Relaxed point defects in ZrTi4N6 (Cmcm)

Each is one defect in a periodic cell, named by the atoms that it adds and removes. Nearby atoms may have rearranged, and its site needn't be the most stable one. Unless it was free, the lattice is the bulk crystal's, which may come from another functional.

One interstitial P atom (N60PTi40Zr10), relaxed in r2SCAN with the lattice free:
111
Lattice="0 0 -15.2632 7.4558 -4.9196 15.2632 -7.4557 -4.9196 15.2632" pbc="T T T"
Ti 0.011 -0.982 -9.631
N 0.011 -0.01 -7.614
Ti -1.477 -1.339 -6.915
Ti 1.496 -1.339 -6.93
N -2.975 -2.665 -6.299
N 0.008 -2.665 -6.317
N 2.985 -2.669 -6.346
N -4.471 -3.092 -3.818
N -1.489 -3.089 -3.818
N 1.498 -3.089 -3.818
N 4.472 -3.089 -3.818
Zr 0.011 -1.509 -3.818
Ti -4.471 -3.938 -2.056
Ti -1.487 -3.933 -2.052
Ti 1.49 -3.95 -2.019
Ti 4.48 -3.95 -2.019
N -2.975 -2.665 -1.336
N 0.008 -2.665 -1.318
N 2.985 -2.669 -1.289
Ti -1.477 -1.339 -0.72
Ti 1.496 -1.339 -0.705
N 0.011 -0.01 -0.021
Ti 2.985 -3.602 0.643
Ti -3 -3.605 0.655
Ti -0.031 -3.563 0.665
N -1.485 -2.28 1.272
N 1.498 -2.305 1.321
Ti 0.011 -0.982 1.995
N -5.969 -4.53 2.467
N -2.972 -4.53 2.467
N -0.013 -4.512 2.484
N 5.983 -4.512 2.484
N 2.985 -4.649 2.577
P 2.985 -5.755 3.814
Zr -4.471 -3.671 3.814
Zr -1.506 -3.469 3.814
Zr 1.406 -3.301 3.814
Zr 4.564 -3.301 3.814
N -0.062 -1.836 3.814
N 2.985 -4.649 5.051
N -0.013 -4.512 5.144
N 5.983 -4.512 5.144
N -5.969 -4.53 5.161
N -2.972 -4.53 5.161
Ti -1.497 -5.901 5.633
Ti -4.471 -5.955 5.66
Ti 1.369 -5.865 5.881
Ti 4.601 -5.865 5.881
N 1.498 -2.305 6.307
N -1.485 -2.28 6.356
Ti -3 -3.605 6.973
Ti -0.031 -3.563 6.963
Ti 2.985 -3.602 6.985
N -4.471 -4.938 7.64
N -1.497 -4.929 7.649
N 1.486 -4.917 7.684
N 4.484 -4.917 7.684
Ti -2.982 -6.259 8.333
Ti -0.009 -6.258 8.348
Ti 2.985 -6.291 8.366
N -1.493 -7.585 8.947
N 1.489 -7.585 8.964
Ti 1.49 -3.95 9.647
Ti 4.48 -3.95 9.647
Ti -4.471 -3.938 9.685
Ti -1.487 -3.933 9.68
N -5.96 -5.343 10.11
N -2.982 -5.343 10.11
N -0.009 -5.328 10.13
N 2.985 -5.325 10.131
N 5.98 -5.328 10.13
N 0.003 -8.009 11.446
Zr -4.471 -6.445 11.446
Zr -1.497 -6.429 11.446
Zr 1.491 -6.409 11.446
Zr 4.479 -6.409 11.446
N -5.96 -5.343 12.781
N -2.982 -5.343 12.781
N -0.009 -5.328 12.762
N 2.985 -5.325 12.761
N 5.98 -5.328 12.762
Ti 0.001 -8.852 13.211
N -1.493 -7.585 13.945
N 1.489 -7.585 13.927
Ti -0.009 -6.258 14.543
Ti 2.985 -6.291 14.526
Ti -2.982 -6.259 14.558
N -1.497 -4.929 15.242
N 1.486 -4.917 15.208
N 4.484 -4.917 15.208
N -4.471 -4.938 15.251
Ti -1.454 -8.483 15.928
Ti 1.514 -8.525 15.918
N -0.001 -7.199 16.536
N 2.985 -7.169 16.461
N -2.984 -7.225 16.584
Ti 1.369 -5.865 17.011
Ti 4.601 -5.865 17.011
Ti -4.471 -5.955 17.231
Ti -1.497 -5.901 17.259
Zr 0.021 -8.389 19.077
N -1.424 -6.756 19.077
N -4.471 -6.741 19.077
N 1.677 -6.701 19.077
N 4.293 -6.701 19.077
N -2.984 -7.225 21.57
N -0.001 -7.199 21.619
N 2.985 -7.169 21.694
Ti -1.454 -8.483 22.226
Ti 1.514 -8.525 22.236
Ti 0.001 -8.853 24.944
